Relaxed structures: Cu(001) on Ta2O5(100) (B-type pentoxide structure)

The metal film is strained to fit the substrate, and the learned potential PET-MAD placed it. DFT then relaxed the substrate's upper half and the film's two nearest planes, with the rest of the film rigid.

The substrate's slab alone (60 O and 24 Ta atoms), relaxed in r2SCAN+rVV10:
84
Lattice="0 5.5122 0 -14.5372 0 0 0 0 29.8636" pbc="T T F"
O -14.391 0.429 5.5
O -9.545 0.429 5.5
O -4.699 0.429 5.5
O -9.835 3.185 5.5
O -4.989 3.185 5.5
O -0.143 3.185 5.5
O -11.979 0.17 6.339
O -7.133 0.17 6.339
O -2.287 0.17 6.339
Ta -10.769 1.677 6.302
Ta -5.923 1.677 6.302
Ta -1.078 1.677 6.302
O -12.247 2.927 6.341
O -7.401 2.927 6.341
O -2.555 2.927 6.341
Ta -13.458 4.433 6.303
Ta -8.612 4.433 6.303
Ta -3.766 4.433 6.303
O -10.179 1.773 8.095
O -5.333 1.773 8.095
O -0.487 1.773 8.095
O -14.05 4.529 8.094
O -9.205 4.529 8.094
O -4.359 4.529 8.094
O -12.393 0.889 9.439
O -7.547 0.889 9.439
O -2.701 0.889 9.439
O -11.836 3.645 9.439
O -6.991 3.645 9.439
O -2.145 3.645 9.439
Ta -10.888 2.117 9.828
Ta -6.042 2.117 9.828
Ta -1.196 2.117 9.828
Ta -13.341 4.873 9.827
Ta -8.495 4.873 9.827
Ta -3.649 4.873 9.827
O -10.042 0.32 10.637
O -5.196 0.32 10.637
O -0.35 0.32 10.637
O -14.187 3.076 10.637
O -9.341 3.076 10.637
O -4.495 3.076 10.637
O -11.766 2.011 11.749
O -6.92 2.012 11.748
O -2.075 2.013 11.747
O -12.462 4.767 11.749
O -7.616 4.768 11.748
O -2.771 4.769 11.747
Ta -10.917 0.215 12.558
Ta -6.071 0.216 12.557
Ta -1.226 0.216 12.558
Ta -13.312 2.971 12.558
Ta -8.466 2.972 12.558
Ta -3.619 2.972 12.558
O -14.259 1.442 12.947
O -9.413 1.442 12.947
O -4.567 1.444 12.947
O -9.969 4.198 12.947
O -5.124 4.199 12.947
O -0.279 4.199 12.947
O -11.62 0.544 14.294
O -6.779 0.559 14.291
O -1.936 0.572 14.288
O -12.607 3.301 14.294
O -7.76 3.315 14.292
O -2.909 3.326 14.288
O -9.811 2.127 16.024
O -5.006 2.204 16.009
O -14.399 4.925 15.982
Ta -11.037 0.643 16.088
Ta -1.346 0.65 16.081
Ta -6.18 0.658 16.079
O -0.146 2.168 16.112
Ta -13.199 3.41 16.085
Ta -8.341 3.393 16.088
Ta -3.506 3.414 16.078
O -9.571 4.881 16.101
O -4.681 4.96 16.063
O -12.252 1.89 16.875
O -7.411 1.897 16.906
O -2.602 1.9 16.868
O -11.992 4.646 16.899
O -7.104 4.653 16.861
O -2.254 4.656 16.89

The substrate's slab alone (60 O and 24 Ta atoms), relaxed in r2SCAN+rVV10:
84
Lattice="0 5.5122 0 -14.5372 0 0 0 0 29.8636" pbc="T T F"
O -14.391 0.429 5.5
O -9.545 0.429 5.5
O -4.699 0.429 5.5
O -9.835 3.185 5.5
O -4.989 3.185 5.5
O -0.143 3.185 5.5
O -11.979 0.17 6.339
O -7.133 0.17 6.339
O -2.287 0.17 6.339
Ta -10.769 1.677 6.302
Ta -5.923 1.677 6.302
Ta -1.078 1.677 6.302
O -12.247 2.927 6.341
O -7.401 2.927 6.341
O -2.555 2.927 6.341
Ta -13.458 4.433 6.303
Ta -8.612 4.433 6.303
Ta -3.766 4.433 6.303
O -10.179 1.773 8.095
O -5.333 1.773 8.095
O -0.487 1.773 8.095
O -14.05 4.529 8.094
O -9.205 4.529 8.094
O -4.359 4.529 8.094
O -12.393 0.889 9.439
O -7.547 0.889 9.439
O -2.701 0.889 9.439
O -11.836 3.645 9.439
O -6.991 3.645 9.439
O -2.145 3.645 9.439
Ta -10.888 2.117 9.828
Ta -6.042 2.117 9.828
Ta -1.196 2.117 9.828
Ta -13.341 4.873 9.827
Ta -8.495 4.873 9.827
Ta -3.649 4.873 9.827
O -10.042 0.32 10.637
O -5.196 0.32 10.637
O -0.35 0.32 10.637
O -14.187 3.076 10.637
O -9.341 3.076 10.637
O -4.495 3.076 10.637
O -11.764 2.011 11.747
O -6.918 2.011 11.747
O -2.073 2.011 11.747
O -12.464 4.767 11.747
O -7.619 4.767 11.747
O -2.773 4.767 11.747
Ta -10.918 0.215 12.556
Ta -6.072 0.215 12.556
Ta -1.227 0.215 12.556
Ta -13.311 2.971 12.556
Ta -8.465 2.971 12.556
Ta -3.619 2.971 12.556
O -14.26 1.443 12.945
O -9.414 1.443 12.945
O -4.568 1.443 12.945
O -9.969 4.199 12.945
O -5.123 4.199 12.945
O -0.277 4.199 12.945
O -11.628 0.555 14.289
O -6.782 0.555 14.289
O -1.936 0.555 14.289
O -12.601 3.311 14.289
O -7.755 3.311 14.289
O -2.909 3.311 14.289
O -9.824 2.155 16.042
O -4.978 2.155 16.042
O -0.132 2.155 16.042
O -14.402 4.912 16.042
O -9.556 4.912 16.042
O -4.71 4.912 16.042
Ta -11.035 0.65 16.079
Ta -6.189 0.65 16.079
Ta -1.344 0.65 16.079
Ta -13.192 3.406 16.079
Ta -8.346 3.406 16.079
Ta -3.5 3.406 16.079
O -12.258 1.897 16.882
O -7.412 1.897 16.882
O -2.566 1.897 16.882
O -11.968 4.653 16.882
O -7.122 4.653 16.882
O -2.276 4.653 16.882

The strained film alone (52 Cu atoms), relaxed in r2SCAN+rVV10:
52
Lattice="0 5.5122 0 -14.5372 0 0 0 0 29.8636" pbc="T T F"
Cu -1.853 0.027 19.079
Cu -10.799 0.451 19.079
Cu -5.208 0.875 19.079
Cu -14.154 1.299 19.079
Cu -8.563 1.723 19.079
Cu -2.971 2.147 19.079
Cu -11.917 2.571 19.079
Cu -6.326 2.995 19.079
Cu -0.735 3.419 19.079
Cu -9.681 3.843 19.079
Cu -4.09 4.267 19.079
Cu -13.036 4.691 19.079
Cu -7.444 5.115 19.079
Cu -9.121 0.028 20.852
Cu -3.53 0.452 20.852
Cu -12.476 0.876 20.852
Cu -6.884 1.3 20.852
Cu -1.293 1.724 20.852
Cu -10.239 2.148 20.852
Cu -4.648 2.572 20.852
Cu -13.594 2.996 20.852
Cu -8.003 3.42 20.852
Cu -2.411 3.844 20.852
Cu -11.357 4.268 20.852
Cu -5.766 4.692 20.852
Cu -0.175 5.116 20.852
Cu -1.852 0.028 22.693
Cu -10.798 0.452 22.693
Cu -5.206 0.876 22.693
Cu -14.152 1.3 22.693
Cu -8.561 1.724 22.693
Cu -2.97 2.148 22.693
Cu -11.916 2.572 22.693
Cu -6.325 2.997 22.693
Cu -0.733 3.421 22.693
Cu -9.679 3.845 22.693
Cu -4.088 4.269 22.693
Cu -13.034 4.693 22.693
Cu -7.443 5.117 22.693
Cu -9.12 0.028 24.474
Cu -3.529 0.452 24.474
Cu -12.475 0.876 24.474
Cu -6.884 1.3 24.474
Cu -1.293 1.725 24.474
Cu -10.239 2.149 24.474
Cu -4.647 2.573 24.474
Cu -13.593 2.997 24.474
Cu -8.002 3.421 24.474
Cu -2.411 3.845 24.474
Cu -11.357 4.269 24.474
Cu -5.766 4.693 24.474
Cu -0.174 5.117 24.474
